Relaxed point defects in SrAl2S4 (Fddd)

Each is one defect in a periodic cell, named by the atoms that it adds and removes. Nearby atoms may have rearranged, and its site needn't be the most stable one. Unless it was free, the lattice is the bulk crystal's, which may come from another functional.

Lu in place of one Sr atom (Al16LuS32Sr7, charge -1), relaxed in HSE06:
56
Lattice="-6.0877 10.275 0 -6.0877 -10.275 0 -6.0877 0 10.5216" pbc="T T T"
S -6.212 -7.12 0.014
S -8.962 -1.533 0.029
Al -11.163 -1.086 0.003
Al -7.624 0.297 0.009
Al -3.99 -4.137 0.116
S -9.125 -5.118 1.673
S -12.203 0.02 1.687
S -6.077 -0.011 1.661
S -9.331 5.324 1.973
Sr -7.577 -2.595 2.649
Sr -4.584 2.589 2.619
Sr -10.549 2.738 2.588
Sr -7.708 7.646 2.564
S -9.127 0.047 3.602
S -3.048 0.053 3.615
S -6.104 5.117 3.608
S -6.212 -5.2 3.709
S -12.376 -1.52 5.249
S -9.33 -6.67 5.315
Al -10.71 -4.867 5.305
S -9.288 -3.134 5.264
S -5.971 -1.989 5.269
Al -10.193 -1.051 5.275
Al -4.558 -0.255 5.287
Al -13.751 0.276 5.339
Al -8.192 1.144 5.348
S -5.98 1.523 5.295
Al -7.607 4.88 5.298
Al -11.12 6.213 5.259
S -8.95 6.703 5.314
S -12.252 1.955 5.437
S -9.098 3.21 5.423
Al -7.139 -6.275 5.48
S -12.204 -5.131 6.982
S -15.26 -0.018 6.992
S -9.288 0.076 7.017
S -12.043 5.133 7.057
Sr -10.686 -7.704 7.922
Sr -13.702 -2.585 7.918
Sr -7.672 -2.582 7.918
Lu -11.105 2.623 8.011
S -9.181 -5.102 8.783
S -6.093 -0.019 8.803
S -12.196 0.124 8.815
S -9.118 5.052 8.786
Al -13.769 3.416 9.094
S -9.324 1.554 10.398
Al -13.72 -5.399 10.499
S -12.315 -3.627 10.494
S -9.27 -1.97 10.45
Al -10.683 -0.256 10.481
Al -7.129 1.085 10.489
S -15.047 2.046 10.498
S -11.914 3.6 10.488
Al -10.582 5.402 10.474
S -12.036 7.105 10.493

Lu in place of one Sr atom (Al16LuS32Sr7, charge -2, atomic moments summing to 0.4 μB), loosely relaxed in HSE06:
56
Lattice="-6.0877 10.275 0 -6.0877 -10.275 0 -6.0877 0 10.5216" pbc="T T T"
S -6.176 -7.106 0.015
Al -7.603 -5.393 0.001
S -8.945 -1.508 0.031
Al -3.993 -4.109 0.122
S -9.145 -5.124 1.645
S -6.094 0.003 1.635
S -12.199 0.033 1.678
S -9.452 5.37 2.033
Sr -4.634 2.603 2.563
Sr -7.734 7.648 2.582
Sr -7.544 -2.678 2.7
Sr -10.715 2.82 2.711
S -9.16 0.051 3.595
S -3.04 0.056 3.609
S -6.174 5.124 3.568
S -6.398 -5.292 3.965
S -9.436 -6.703 5.134
Al -10.736 -4.893 5.241
S -12.387 -1.543 5.231
S -9.312 -3.147 5.252
S -5.968 -1.993 5.274
Al -10.205 -1.066 5.271
Al -4.558 -0.256 5.272
Al -13.728 0.279 5.337
Al -8.198 1.122 5.336
S -6 1.506 5.265
Al -7.638 4.904 5.291
Al -11.174 6.162 5.294
S -8.991 6.707 5.317
S -9.097 3.2 5.449
S -12.233 1.937 5.477
Al -13.416 3.82 6.083
S -12.213 -5.105 6.948
S -15.256 -0.02 6.975
S -9.263 0.047 7.014
S -11.856 5.188 7.215
Sr -10.627 -7.634 7.825
Sr -13.697 -2.58 7.909
Sr -7.633 -2.614 7.928
Lu -10.809 2.634 8.005
S -9.186 -5.039 8.792
S -6.071 -0.004 8.794
S -12.137 0.095 8.781
Al -13.713 3.421 8.799
S -9.041 5.033 8.784
S -14.969 2.09 10.311
S -9.302 1.561 10.395
S -11.922 3.603 10.367
Al -10.581 5.387 10.413
S -12.317 -3.6 10.509
S -9.246 -1.947 10.481
Al -17.232 -1.07 10.519
Al -10.676 -0.252 10.48
Al -13.684 0.32 10.454
Al -7.099 1.105 10.472
S -12.01 7.12 10.516

Lu in place of one Sr atom (Al16LuS32Sr7, charge -3), relaxed in HSE06:
56
Lattice="-6.0877 10.275 0 -6.0877 -10.275 0 -6.0877 0 10.5216" pbc="T T T"
S -8.928 -1.531 0.004
S -8.956 2.056 0.012
S -6.155 -7.05 0.071
Al -4.01 -4.061 0.113
Al -11.143 -1.031 0.111
Al -1.31 1.206 0.741
S -5.996 0.033 1.56
S -9.1 -5.081 1.654
S -11.819 -0.2 2.025
S -9.352 5.391 1.966
Sr -4.134 2.425 2.309
Sr -7.545 -2.567 2.613
Sr -10.569 2.701 2.575
Sr -7.592 7.665 2.574
S -8.987 0.015 3.609
S -6.103 5.044 3.579
S -6.209 -5.225 3.719
S -3.056 -0.086 3.689
S -9.27 -3.219 5.187
Al -10.142 -1.128 5.199
S -9.335 -6.741 5.308
Al -10.707 -4.941 5.255
S -5.979 -2.029 5.306
S -12.344 -1.569 5.321
Al -7.592 4.827 5.274
Al -11.115 6.184 5.264
S -8.939 6.653 5.319
Al -4.561 -0.298 5.355
Al -13.746 0.211 5.377
Al -8.13 1.08 5.392
S -5.937 1.492 5.377
S -12.274 1.924 5.436
S -9.071 3.145 5.421
Al -7.162 -6.3 5.487
S -12.191 -5.166 6.956
S -15.261 -0.056 7.049
S -9.257 -0.069 6.967
S -12.068 5.135 7.052
Sr -13.701 -2.604 7.928
Sr -7.616 -2.471 8.007
Lu -11.229 2.619 8.02
Sr -10.813 -7.787 8.059
S -12.3 0.079 8.709
S -9.214 -5.042 8.792
S -9.075 5.129 8.798
S -6.255 0.094 9.148
Al -13.833 3.473 9.112
S -9.514 1.7 9.84
Al -10.664 -0.144 10.288
Al -13.659 -5.37 10.505
S -12.321 -3.54 10.495
S -9.271 -1.895 10.462
Al -13.702 0.301 10.499
S -11.993 3.704 10.505
Al -10.573 5.428 10.458
S -12.002 7.135 10.475

Y in place of one Sr atom (Al16S32Sr7Y, charge -1), loosely relaxed in r2SCAN:
56
Lattice="-6.0877 10.275 0 -6.0877 -10.275 0 -6.0877 0 10.5216" pbc="T T T"
S -6.147 -7.077 0.005
Al -4.057 -4.023 0.017
S -6.252 -3.58 0.037
S -3.164 -1.934 0.011
S -8.942 -1.503 0.045
Al -11.142 -1.058 0.041
Al -4.589 -0.207 0.035
Al -7.545 0.293 0.041
Al -7.613 -5.4 0.072
Al -1.001 1.147 0.097
S -3.203 1.592 0.118
S -5.882 3.605 0.088
S -5.961 7.147 0.052
S -9.191 -5.118 1.71
S -6.041 0.112 1.741
S -9.094 5.157 1.698
S -12.157 0.012 1.758
Sr -10.614 2.585 2.632
Sr -7.614 7.707 2.613
Sr -7.551 -2.58 2.71
Y -4.162 2.651 2.733
S -6.071 -5.13 3.528
S -9.116 -0.01 3.549
S -6.069 5.071 3.512
S -3.076 0.06 3.555
Al -7.572 -6.883 3.865
Al -10.715 -4.873 5.229
S -5.967 -1.98 5.241
Al -13.705 0.262 5.243
Al -8.105 1.09 5.244
S -5.906 1.536 5.177
S -12.351 2 5.212
S -9.005 3.163 5.234
Al -7.585 4.885 5.213
S -8.996 6.65 5.195
S -9.391 -6.667 5.283
S -9.275 -3.163 5.265
S -12.348 -1.554 5.256
Al -10.151 -1.082 5.264
Al -4.545 -0.276 5.252
Al -11.23 6.133 5.354
S -12.205 -5.125 6.925
S -15.214 -0.008 6.934
S -9.141 0.032 6.96
S -11.988 5.317 7.212
Sr -10.781 2.688 7.79
Sr -10.655 -7.689 7.886
Sr -13.736 -2.585 7.88
Sr -7.537 -2.607 7.873
S -9.134 -5.115 8.832
S -12.166 0.021 8.857
S -6.095 0.043 8.878
S -9.047 5.117 8.875
S -15.081 1.99 10.514
Al -14.168 4.066 10.52
Al -10.632 5.421 10.46

Y in place of one Sr atom (Al16S32Sr7Y, charge -3), loosely relaxed in r2SCAN:
56
Lattice="-6.0877 10.275 0 -6.0877 -10.275 0 -6.0877 0 10.5216" pbc="T T T"
Al -7.579 -5.419 0.047
S -6.236 -3.604 0.03
S -8.947 -1.521 0.021
Al -0.999 1.077 0.049
S -3.163 1.533 0.018
S -6.149 -7.13 0.052
Al -4.017 -4.108 0.11
Al -11.148 -1.112 0.057
S -5.922 7.102 0.188
S -6.09 0.011 1.639
S -9.128 -5.124 1.676
S -12.157 0.003 1.744
S -9.322 5.291 1.924
Sr -4.572 2.585 2.571
Sr -7.71 7.61 2.598
Sr -7.563 -2.639 2.676
Sr -10.645 2.737 2.653
S -3.118 -0.051 3.532
S -9.141 0.005 3.577
S -6.148 5.073 3.582
S -6.23 -5.162 3.92
S -12.285 1.733 5.081
S -9.389 -6.757 5.206
S -9.298 -3.196 5.241
S -6.04 -1.89 5.195
Al -4.59 -0.23 5.237
Al -13.749 0.12 5.198
Al -10.714 -4.945 5.258
S -12.377 -1.691 5.256
Al -10.207 -1.113 5.253
Al -8.212 1.09 5.33
S -6.013 1.55 5.28
Al -7.645 4.887 5.281
S -8.973 6.706 5.275
S -9.114 3.182 5.384
Al -11.198 6.316 5.432
Al -7.132 -6.455 5.712
S -15.248 -0.042 6.91
S -12.217 -5.166 6.951
S -9.259 -0.01 6.985
S -11.695 5.801 7.504
Y -11.334 3.01 7.616
Sr -10.638 -7.717 7.882
Sr -13.739 -2.607 7.921
Sr -7.665 -2.514 7.936
S -9.238 -5.048 8.767
S -12.175 0.083 8.784
S -8.966 5.041 8.829
S -6.065 -0.017 8.857
Al -13.811 3.524 9.088
S -11.903 3.602 10.433
Al -10.566 5.391 10.399
S -9.274 -1.961 10.493
Al -10.674 -0.211 10.462
Al -13.683 0.309 10.472
S -15.028 2.063 10.483

Y in place of one Sr atom (Al16S32Sr7Y, charge -2, atomic moments summing to 0.5 μB), relaxed in r2SCAN:
56
Lattice="-6.0877 10.275 0 -6.0877 -10.275 0 -6.0877 0 10.5216" pbc="T T T"
Al -4.047 -4.02 0.025
S -6.241 -3.57 0.032
S -3.151 -1.932 0.011
Al -11.138 -1.052 0.048
Al -4.57 -0.196 0.037
Al -7.539 0.298 0.049
Al -8.077 4.069 0.02
Al -7.596 -5.402 0.075
S -8.934 -1.499 0.053
Al -0.987 1.19 0.129
S -3.201 1.602 0.097
S -5.876 3.619 0.089
S -5.951 7.148 0.063
S -9.176 -5.111 1.704
S -6.029 0.112 1.742
S -9.095 5.164 1.712
S -12.144 0.016 1.764
Sr -7.618 7.716 2.631
Sr -7.539 -2.609 2.733
Sr -10.676 2.624 2.666
Y -4.39 2.64 2.725
S -6.087 5.096 3.517
Al -7.558 -7.056 3.593
S -6.071 -5.096 3.559
S -9.124 -0.014 3.557
S -3.076 0.035 3.57
S -9.362 -6.682 5.182
Al -10.688 -4.909 5.21
Al -8.115 1.086 5.249
S -5.917 1.529 5.202
Al -7.588 4.89 5.226
S -8.992 6.658 5.219
S -9.271 -3.17 5.276
S -5.978 -1.964 5.275
S -12.355 -1.568 5.263
Al -10.158 -1.094 5.265
Al -4.545 -0.277 5.258
Al -13.707 0.262 5.261
S -12.381 1.998 5.274
S -9.005 3.163 5.266
Al -11.241 6.143 5.364
S -12.187 -5.125 6.919
S -15.225 -0.028 6.95
S -9.149 0.014 6.963
S -11.972 5.339 7.246
Sr -10.608 -7.675 7.835
Sr -10.802 2.689 7.775
Sr -13.733 -2.591 7.881
Sr -7.519 -2.599 7.89
S -9.118 -5.105 8.84
S -12.16 0.014 8.865
S -6.09 0.059 8.897
S -9.033 5.123 8.874
S -12.203 -7.056 10.432
S -15.074 1.997 10.505
Al -10.611 5.43 10.46

Y in place of one Sr atom (Al16S32Sr7Y, atomic moments summing to 0.5 μB), relaxed in r2SCAN:
56
Lattice="-6.0877 10.275 0 -6.0877 -10.275 0 -6.0877 0 10.5216" pbc="T T T"
S -6.199 -7.115 0
S -9.144 -5.131 1.651
S -12.208 0.005 1.656
S -6.08 -0.005 1.65
S -9.103 5.134 1.656
Sr -7.609 -2.57 2.649
Sr -10.652 2.568 2.629
Sr -4.567 2.569 2.603
Sr -7.611 7.703 2.576
S -6.104 -5.156 3.58
S -9.115 0.014 3.58
S -3.052 0.02 3.561
S -6.083 5.112 3.564
S -12.361 -1.538 5.223
S -8.953 6.677 5.224
S -9.279 -6.666 5.267
Al -7.075 -6.26 5.313
Al -10.682 -4.879 5.26
S -9.258 -3.151 5.269
S -5.961 -1.983 5.271
Al -10.177 -1.075 5.263
Al -4.539 -0.254 5.262
Al -13.735 0.266 5.264
Al -8.151 1.121 5.315
S -5.948 1.53 5.267
S -12.249 1.948 5.312
S -9.062 3.191 5.32
Al -7.578 4.874 5.266
Al -11.136 6.211 5.264
S -12.174 -5.14 6.95
S -15.221 -0.002 6.952
S -9.232 0.052 6.995
S -12.08 5.081 6.994
Sr -10.654 -7.707 7.893
Sr -13.698 -2.569 7.866
Sr -7.61 -2.568 7.875
Y -10.652 2.568 7.882
S -9.138 -5.127 8.77
S -6.082 -0.008 8.769
S -12.177 0.086 8.773
S -9.13 5.052 8.773
S -9.324 1.55 10.409
S -11.984 3.589 10.407
Al -13.735 -5.42 10.487
Al -10.152 -4.05 10.487
S -12.351 -3.614 10.503
S -9.259 -1.965 10.475
S -15.045 -1.518 10.503
Al -17.245 -1.086 10.486
Al -10.699 -0.251 10.46
Al -13.661 0.288 10.484
Al -7.122 1.096 10.451
S -15.11 1.981 10.519
Al -14.186 4.044 10.452
Al -10.609 5.389 10.459
S -12.048 7.104 10.475

Y in place of one Sr atom (Al64S128Sr31Y, charge +1), relaxed in r2SCAN:
224
Lattice="-12.1753 10.275 -10.5216 12.1753 10.275 -10.5216 -12.1753 -10.275 -10.5216" pbc="T T T"
S -9.209 10.372 -28.075
Al -8.116 11.392 -26.368
Al -10.693 5.422 -26.306
S -15.052 6.66 -26.323
S -9.261 7.154 -26.317
S -12.351 8.742 -26.344
Al -10.177 9.22 -26.339
S -9.136 10.321 -24.659
S -6.141 15.364 -24.654
S -18.257 5.14 -24.595
S -12.179 5.147 -24.613
S -6.076 5.143 -24.597
Sr -13.706 7.708 -23.68
Sr -7.609 7.708 -23.673
Sr -10.654 2.569 -23.647
Sr -4.561 12.842 -23.646
S -9.138 5.142 -22.752
S -6.082 10.272 -22.752
S -3.056 15.417 -22.751
S -15.216 5.128 -22.741
S -2.991 5.09 -22.695
S -15.389 1.528 -21.057
S -5.919 3.609 -21.056
S -5.96 7.106 -21.061
S -9.254 8.309 -21.072
Al -10.694 10.017 -21.065
Al -7.112 11.366 -21.054
S -9.304 11.809 -21.078
Al -19.745 0.246 -20.952
Al -7.572 0.265 -21.039
Al -13.195 1.084 -21.046
Al -1.017 1.117 -20.979
S -3.198 1.544 -21.038
S -9.009 1.974 -21.031
S -12.299 3.163 -21.03
S -18.109 3.595 -21.038
Al -8.113 4.053 -21.046
Al -13.734 4.874 -21.039
Al -1.561 4.892 -20.953
Al -16.705 5.392 -21.05
Al -4.524 5.395 -21.039
Al -10.156 6.23 -21.048
S -12.349 6.669 -21.039
S -0.175 6.673 -21.005
S -2.877 8.751 -21.025
Al -5.071 9.188 -21.04
Al -1.479 10.539 -21.035
S -2.918 12.25 -21.029
S -6.208 13.442 -21.04
Al -2.023 14.329 -21.048
Al -4.067 16.508 -21.046
S -21.225 1.953 -20.806
S -0.081 3.185 -20.807
S -15.227 5.149 -19.35
S -12.167 10.275 -19.362
S -18.232 -0.03 -19.301
S -12.18 -0.008 -19.343
S -6.08 -0.01 -19.35
S 0.077 0.097 -19.273
S -9.128 5.145 -19.343
S -3.075 5.167 -19.302
S -6.104 10.281 -19.342
S 0.009 10.265 -19.341
S -3.043 15.416 -19.344
Sr -19.773 -2.591 -18.387
Sr -7.618 -2.572 -18.387
Sr -16.704 2.57 -18.414
Sr -10.654 2.568 -18.413
Sr -4.603 2.569 -18.413
Y 1.522 2.569 -18.414
Sr -13.69 7.709 -18.386
Sr -7.618 7.709 -18.44
Sr -1.534 7.728 -18.387
Sr -4.572 12.844 -18.413
Sr 1.521 12.843 -18.412
Sr -1.535 17.96 -18.439
S 0.076 5.041 -17.553
S -15.227 -0.009 -17.477
S -9.127 -0.007 -17.483
S -3.076 -0.03 -17.525
S -12.18 5.144 -17.484
S -6.082 5.147 -17.476
S -9.143 10.273 -17.464
S -3.043 10.27 -17.483
S 3.035 10.266 -17.485
S 0.008 15.422 -17.485
S -0.081 1.953 -16.021
S 3.124 3.185 -16.021
Al -1.562 0.248 -15.874
Al 4.605 4.891 -15.874
Al -10.691 -4.879 -15.76
Al -5.07 -4.051 -15.786
Al -17.24 -4.042 -15.781
S -15.048 -3.607 -15.783
S -9.253 -3.17 -15.754
S -18.147 -1.961 -15.77
S -5.959 -1.969 -15.765
S -12.349 -1.53 -15.787
Al -10.156 -1.092 -15.777
Al -16.705 -0.252 -15.777
Al -4.525 -0.257 -15.787
Al -13.734 0.265 -15.787
Al -8.113 1.084 -15.78
S -18.11 1.545 -15.789
S -5.919 1.53 -15.77
S -12.297 1.975 -15.796
S -9.011 3.163 -15.796
S -15.388 3.608 -15.77
S -3.198 3.594 -15.788
Al -1.016 4.021 -15.847
Al -13.194 4.053 -15.78
Al -7.574 4.873 -15.787
Al -16.782 5.394 -15.788
Al -4.603 5.391 -15.778
Al -11.152 6.229 -15.778
Al 1.044 6.193 -15.818
S -8.959 6.669 -15.787
S 3.218 6.672 -15.822
S -15.347 7.106 -15.765
S -3.159 7.097 -15.771
S -12.055 8.307 -15.754
S 0.128 8.259 -15.795
S -6.258 8.742 -15.784
S 5.92 8.751 -15.801
Al -4.066 9.178 -15.781
Al -10.615 10.015 -15.76
Al 1.56 9.992 -15.785
Al -7.648 10.537 -15.777
Al 4.522 10.539 -15.791
Al -2.024 11.358 -15.778
S 0.17 11.782 -15.768
S -6.208 12.244 -15.787
S 5.96 12.251 -15.797
S -2.918 13.437 -15.797
S 2.872 13.907 -15.768
Al -7.112 14.321 -15.772
Al 5.066 14.33 -15.778
Al -1.479 15.147 -15.791
S -12.181 -5.156 -14.064
S -15.216 0.012 -14.086
S -9.138 -0.004 -14.073
S -2.991 0.049 -14.132
S -12.17 5.141 -14.073
S -6.092 5.126 -14.087
S 0.004 5.092 -14.138
S -9.124 10.292 -14.064
S -3.056 10.269 -14.075
S 3.046 10.266 -14.091
Sr -7.609 -2.57 -13.154
Sr -10.654 2.569 -13.179
Sr 1.521 2.568 -13.196
Sr -13.698 7.707 -13.153
Sr -1.523 7.704 -13.151
Sr 4.573 7.704 -13.157
Sr -4.561 12.845 -13.18
Sr 7.605 12.843 -13.18
Sr -10.653 -7.707 -13.109
Sr -13.706 -2.57 -13.148
Sr -4.571 2.57 -13.125
Sr -7.601 7.707 -13.147
S -9.136 -5.183 -12.167
S -12.178 -0.01 -12.213
S -6.076 -0.006 -12.23
S -0.009 0.019 -12.24
S -9.128 5.146 -12.212
S -3.05 5.14 -12.231
S 3.05 5.118 -12.24
S -6.141 10.323 -12.173
S 0.006 10.271 -12.23
S 6.084 10.286 -12.219
S 0.171 3.602 -10.556
S 0.122 7.104 -10.551
Al -8.116 -6.254 -10.458
Al -10.177 -4.082 -10.486
S -5.973 -3.176 -10.534
S -9.26 -2.016 -10.509
S -2.874 -1.533 -10.521
Al -5.066 -1.096 -10.524
Al -10.691 -0.284 -10.52
Al -1.485 0.263 -10.528
Al -7.108 1.083 -10.526
S -9.302 1.507 -10.536
S -2.925 1.969 -10.518
S -6.213 3.161 -10.506
S -12.004 3.631 -10.536
Al -2.021 4.045 -10.532
Al -7.653 4.872 -10.512
Al 4.527 4.873 -10.529
Al -10.615 5.422 -10.519
Al 1.56 5.394 -10.544
Al -4.061 6.224 -10.518
S -6.255 6.66 -10.503
S 5.917 6.669 -10.521
S -12.047 7.154 -10.508
S -3.173 8.306 -10.539
S 9.015 8.314 -10.534
S -8.957 8.74 -10.483
S 3.217 8.745 -10.517
Al -11.131 9.219 -10.486
Al 1.025 9.183 -10.527
Al -4.608 10.017 -10.517
Al 7.573 10.021 -10.528
S -9.209 -5.235 -8.752
S -6.089 -0.004 -8.822
S -9.14 5.146 -8.819
S -3.027 5.131 -8.821
S 3.033 5.136 -8.841
Sr -7.598 -2.547 -7.917
Sr -4.561 2.569 -7.891
Sr 1.522 2.568 -7.891
Sr -1.514 7.703 -7.918
S -6.056 -5.107 -7.004
S -3.028 0.005 -6.962
S -6.089 5.142 -6.961
S 6.071 5.131 -6.962
S 0.012 5.138 -6.942
Al -4.061 -1.087 -5.265
Al -2.02 1.091 -5.251
S -2.922 3.167 -5.265
Al -1.481 4.873 -5.254
S 0.172 1.533 -5.226
S 2.872 3.603 -5.227
S -3.05 -0.003 -3.552
S 0.003 0.045 -1.645

Y in place of one Sr atom (Al16S32Sr7Y, charge +1), relaxed in HSE06:
56
Lattice="-6.0877 10.275 0 -6.0877 -10.275 0 -6.0877 0 10.5216" pbc="T T T"
Al -4.088 -4.08 0.025
S -6.265 -3.608 0.013
S -8.952 -1.53 0.012
Al -11.129 -1.059 0.025
Al -4.601 -0.275 0.01
Al -4.529 5.414 0.009
Al -7.65 -5.396 0.072
Al -7.568 0.259 0.071
Al -1.01 1.11 0.052
Al -8.118 4.029 0.054
S -6.166 -7.096 0.22
S -9.05 1.96 0.219
S -9.158 -5.108 1.728
S -6.062 -0.03 1.728
S -12.092 0.093 1.76
S -9.214 5.044 1.76
Sr -7.61 -2.569 2.643
Y -10.653 2.569 2.622
Sr -4.565 2.568 2.624
Sr -7.609 7.706 2.605
S -6.002 -5.231 3.489
S -3.07 -0.03 3.52
S -9.214 0.096 3.489
S -6.058 5.168 3.519
S -12.258 1.96 5.026
S -9.047 3.179 5.026
Al -7.1 -6.246 5.195
Al -10.689 -4.861 5.239
S -12.353 -1.528 5.236
Al -10.177 -1.057 5.223
Al -4.529 -0.274 5.239
Al -13.739 0.259 5.177
Al -8.119 1.111 5.196
Al -7.566 4.881 5.175
Al -11.129 6.195 5.224
S -8.952 6.667 5.235
S -9.29 -6.657 5.259
S -9.26 -3.132 5.251
S -5.958 -2.004 5.252
S -5.929 1.521 5.258
S -12.205 -5.185 6.91
S -15.189 0.048 6.91
S -9.135 0.035 6.908
S -12.173 5.103 6.908
Sr -10.653 2.569 7.85
Sr -10.654 -7.705 7.919
Sr -13.697 -2.569 7.885
Sr -7.609 -2.568 7.884
S -9.132 -5.172 8.862
S -12.204 0.047 8.86
S -6.083 0.034 8.862
S -9.1 5.089 8.86
S -9.257 -2.003 10.519
S -9.288 1.521 10.511
S -12.015 3.617 10.511
S -12.049 7.141 10.519

Y in place of one Sr atom (Al16S32Sr7Y, atomic moments summing to 0.6 μB), relaxed in HSE06:
56
Lattice="-6.0877 10.275 0 -6.0877 -10.275 0 -6.0877 0 10.5216" pbc="T T T"
Al -7.639 -5.412 0.038
Al -4.079 -4.072 0.024
S -6.265 -3.608 0.009
S -8.952 -1.529 0.008
Al -11.138 -1.065 0.024
Al -4.598 -0.26 0.004
Al -7.578 0.276 0.036
Al -0.991 1.131 0.047
Al -8.138 4.007 0.048
Al -4.532 5.4 0.002
S -6.143 -7.082 0.094
S -9.075 1.946 0.094
S -9.145 -5.124 1.706
S -6.075 -0.013 1.707
S -12.109 0.074 1.742
S -9.198 5.063 1.742
Y -10.653 2.569 2.623
Sr -4.565 2.569 2.624
Sr -7.609 7.706 2.596
Sr -7.609 -2.569 2.654
S -6.02 -5.21 3.505
S -3.055 -0.012 3.54
S -9.196 0.073 3.506
S -6.073 5.151 3.54
Al -7.081 -6.266 5.199
Al -10.687 -4.877 5.246
S -12.352 -1.528 5.241
Al -10.167 -1.065 5.223
Al -4.531 -0.26 5.244
Al -13.728 0.276 5.211
Al -8.137 1.129 5.2
S -12.234 1.948 5.154
S -9.071 3.191 5.154
Al -7.578 4.863 5.209
Al -11.139 6.203 5.224
S -8.954 6.667 5.24
S -9.282 -6.665 5.256
S -9.263 -3.149 5.259
S -5.954 -1.987 5.259
S -5.936 1.528 5.255
S -12.194 -5.165 6.923
S -15.2 0.028 6.923
S -9.13 0.017 6.916
S -12.178 5.121 6.916
Sr -10.653 2.569 7.847
Sr -10.653 -7.705 7.923
Sr -13.697 -2.569 7.884
Sr -7.609 -2.568 7.886
S -12.192 0.026 8.847
S -9.112 5.111 8.847
S -9.127 -5.154 8.852
S -6.088 0.017 8.852
S -9.26 -1.987 10.514
S -9.281 1.529 10.514
S -12.023 3.609 10.514
S -12.046 7.126 10.514

Y in place of one Sr atom (Al16S32Sr7Y, charge -1), loosely relaxed in HSE06:
56
Lattice="-6.0877 10.275 0 -6.0877 -10.275 0 -6.0877 0 10.5216" pbc="T T T"
S -6.258 -3.613 0.021
Al -4.605 -0.295 0.015
Al -4.544 5.413 0.012
S -5.972 7.137 0.034
Al -4.073 -4.104 0.064
Al -11.148 -1.05 0.077
Al -7.572 0.217 0.066
Al -8.119 4.025 0.093
S -9.025 1.931 0.236
S -9.141 -5.178 1.687
S -6.069 -0.071 1.729
S -12.205 0.16 1.696
S -9.144 5.082 1.792
Sr -7.538 7.746 2.637
Sr -7.641 -2.66 2.679
Sr -4.629 2.543 2.663
Y -10.166 2.1 2.927
S -9.601 -0.595 3.128
S -6.005 -5.169 3.531
S -3.044 -0.011 3.557
S -6.075 5.155 3.602
Al -8.089 1.304 4.738
S -12.226 1.946 5.115
Al -7.055 -6.231 5.205
Al -10.149 -1.191 5.154
Al -13.71 0.253 5.226
S -8.956 6.798 5.245
S -9.246 -6.708 5.269
Al -10.679 -4.938 5.31
S -5.945 -1.969 5.276
S -12.364 -1.56 5.331
Al -4.532 -0.225 5.267
S -5.871 1.591 5.309
S -9.161 3.397 5.339
Al -7.616 4.97 5.271
Al -11.12 6.213 5.252
S -9.243 -3.253 5.411
S -9.034 0.116 6.586
S -15.182 0.068 6.942
S -12.181 5.132 6.947
S -12.206 -5.152 6.971
Sr -10.589 2.536 7.808
Sr -10.679 -7.712 7.918
Sr -13.704 -2.544 7.889
Sr -7.611 -2.509 7.863
S -6.073 -0.009 8.843
S -9.161 5.166 8.828
S -9.125 -5.186 8.89
S -12.191 0.032 8.861
S -12.282 -7.066 10.446
S -15.057 -1.545 10.429
Al -13.746 -5.403 10.497
S -9.257 -2.011 10.517
Al -7.118 1.167 10.482
S -9.329 1.517 10.48
S -12.017 3.61 10.52

Y in place of one Sr atom (Al16S32Sr7Y, charge -2, atomic moments summing to 0.5 μB), loosely relaxed in HSE06:
56
Lattice="-6.0877 10.275 0 -6.0877 -10.275 0 -6.0877 0 10.5216" pbc="T T T"
S -6.257 -3.625 0.019
Al -7.57 0.222 0.036
Al -4.55 5.394 0.015
S -5.967 7.126 0.039
Al -4.065 -4.106 0.069
Al -11.147 -1.058 0.091
Al -8.131 3.995 0.12
S -9.044 1.911 0.164
S -9.146 -5.206 1.684
S -6.072 -0.099 1.702
S -12.252 0.133 1.681
S -9.137 5.102 1.793
Sr -7.528 7.758 2.642
Sr -7.643 -2.674 2.671
Sr -4.794 2.52 2.707
Y -10.069 2.074 2.931
S -9.645 -0.686 3.068
S -6.019 -5.138 3.545
S -3.049 0.004 3.582
S -6.064 5.186 3.622
Al -8.058 1.308 4.707
Al -10.123 -1.171 5.137
S -12.217 1.962 5.137
Al -7.052 -6.225 5.214
Al -13.695 0.273 5.238
S -9.244 -6.697 5.275
Al -10.663 -4.922 5.327
S -5.932 -1.956 5.291
S -12.35 -1.541 5.327
Al -4.515 -0.213 5.312
Al -7.607 4.985 5.287
Al -11.12 6.226 5.261
S -8.954 6.815 5.252
S -9.227 -3.25 5.432
S -5.839 1.589 5.417
S -9.104 3.393 5.358
S -9.014 0.074 6.617
S -12.19 -5.127 6.986
S -15.146 0.059 6.969
S -12.169 5.137 6.957
Sr -10.556 2.503 7.774
Sr -10.645 -7.713 7.946
Sr -13.683 -2.543 7.882
Sr -7.617 -2.497 7.866
S -12.171 0.007 8.838
S -6.062 -0.026 8.841
S -9.17 5.168 8.826
S -9.111 -5.191 8.905
S -12.308 -7.08 10.412
S -15.053 -1.547 10.401
Al -13.755 -5.413 10.49
S -9.249 -2.014 10.519
Al -10.687 -0.302 10.519
Al -7.132 1.149 10.465
S -9.339 1.515 10.474
S -12.025 3.596 10.512
